Relaxed structures: Mg2C

Biaxial strain was applied to Mg2C in the (110) plane. Positive strain is tensile. The atoms and the rest of the lattice relaxed, so that the only stress is the imposed one.

Mg2C (Fm-3m), relaxed in r2SCAN+D4 (our DFT code):
{"group": "Fm-3m", "cell": {"a": 5.41}, "sites": [["C", "4a", 0, 0, 0], ["Mg", "8c", 0.25, 0.25, 0.25]]}

Mg2C (Fm-3m), +0.75% biaxial strain in the (110) plane, relaxed in r2SCAN (our DFT code):
{"group": "Immm", "cell": {"a": 3.823, "b": 3.863, "c": 5.463}, "sites": [["C", "2a", 0, 0, 0], ["Mg", "4j", 0, 0.5, 0.2502]]}

Mg2C (Fm-3m), +0.75% biaxial strain in the (110) plane, relaxed in PBEsol (VASP):
{"group": "Immm", "cell": {"a": 3.823, "b": 3.864, "c": 5.465}, "sites": [["C", "2a", 0, 0, 0], ["Mg", "4j", 0, 0.5, 0.2502]]}

Mg2C (Fm-3m), +0.75% biaxial strain in the (110) plane, relaxed in LDA (our DFT code):
{"group": "Immm", "cell": {"a": 3.777, "b": 3.817, "c": 5.399}, "sites": [["C", "2a", 0, 0, 0], ["Mg", "4j", 0, 0.5, 0.2501]]}

Mg2C (Fm-3m), +0.75% biaxial strain in the (110) plane, relaxed in r2SCAN+D4 (our DFT code):
{"group": "Immm", "cell": {"a": 3.814, "b": 3.854, "c": 5.451}, "sites": [["C", "2a", 0, 0, 0], ["Mg", "4j", 0, 0.5, 0.2502]]}

Mg2C (Fm-3m), +1.5% biaxial strain in the (110) plane, relaxed in r2SCAN (our DFT code):
{"group": "Immm", "cell": {"a": 3.811, "b": 3.892, "c": 5.504}, "sites": [["C", "2a", 0, 0, 0], ["Mg", "4j", 0, 0.5, 0.2505]]}

Mg2C (Fm-3m), +1.5% biaxial strain in the (110) plane, relaxed in PBEsol (VASP):
{"group": "Immm", "cell": {"a": 3.811, "b": 3.893, "c": 5.505}, "sites": [["C", "2a", 0, 0, 0], ["Mg", "4j", 0, 0.5, 0.2504]]}

Mg2C (Fm-3m), +1.5% biaxial strain in the (110) plane, relaxed in LDA (our DFT code):
{"group": "Immm", "cell": {"a": 3.765, "b": 3.846, "c": 5.439}, "sites": [["C", "2a", 0, 0, 0], ["Mg", "4j", 0, 0.5, 0.2503]]}

Mg2C (Fm-3m), +1.5% biaxial strain in the (110) plane, relaxed in r2SCAN+D4 (our DFT code):
{"group": "Immm", "cell": {"a": 3.803, "b": 3.883, "c": 5.491}, "sites": [["C", "2a", 0, 0, 0], ["Mg", "4j", 0, 0.5, 0.2505]]}

Mg2C (Fm-3m), +2.25% biaxial strain in the (110) plane, relaxed in r2SCAN (our DFT code):
{"group": "Immm", "cell": {"a": 3.8, "b": 3.92, "c": 5.544}, "sites": [["C", "2a", 0, 0, 0], ["Mg", "4j", 0, 0.5, 0.2509]]}

Mg2C (Fm-3m), +2.25% biaxial strain in the (110) plane, relaxed in PBEsol (VASP):
{"group": "Immm", "cell": {"a": 3.799, "b": 3.922, "c": 5.546}, "sites": [["C", "2a", 0, 0, 0], ["Mg", "4j", 0, 0.5, 0.2507]]}

Mg2C (Fm-3m), +2.25% biaxial strain in the (110) plane, relaxed in LDA (our DFT code):
{"group": "Immm", "cell": {"a": 3.754, "b": 3.874, "c": 5.479}, "sites": [["C", "2a", 0, 0, 0], ["Mg", "4j", 0, 0.5, 0.2506]]}

Mg2C (Fm-3m), +2.25% biaxial strain in the (110) plane, relaxed in r2SCAN+D4 (our DFT code):
{"group": "Immm", "cell": {"a": 3.792, "b": 3.912, "c": 5.532}, "sites": [["C", "2a", 0, 0, 0], ["Mg", "4j", 0, 0.5, 0.2508]]}

Mg2C (Fm-3m), +2.25% biaxial strain in the (110) plane, other dimensions held, relaxed in r2SCAN (our DFT code):
{"group": "Immm", "cell": {"a": 3.834, "b": 3.92, "c": 5.544}, "sites": [["C", "2a", 0, 0, 0], ["Mg", "4j", 0, 0.5, 0.2507]]}

Mg2C (Fm-3m), +2.25% biaxial strain in the (110) plane, other dimensions held, relaxed in PBEsol (VASP):
{"group": "Immm", "cell": {"a": 3.835, "b": 3.922, "c": 5.546}, "sites": [["C", "2a", 0, 0, 0], ["Mg", "4j", 0, 0.5, 0.2506]]}

Mg2C (Fm-3m), +2.25% biaxial strain in the (110) plane, other dimensions held, relaxed in LDA (our DFT code):
{"group": "Immm", "cell": {"a": 3.789, "b": 3.874, "c": 5.479}, "sites": [["C", "2a", 0, 0, 0], ["Mg", "4j", 0, 0.5, 0.2505]]}

Mg2C (Fm-3m), +2.25% biaxial strain in the (110) plane, other dimensions held, relaxed in r2SCAN+D4 (our DFT code):
{"group": "Immm", "cell": {"a": 3.826, "b": 3.912, "c": 5.532}, "sites": [["C", "2a", 0, 0, 0], ["Mg", "4j", 0, 0.5, 0.2506]]}
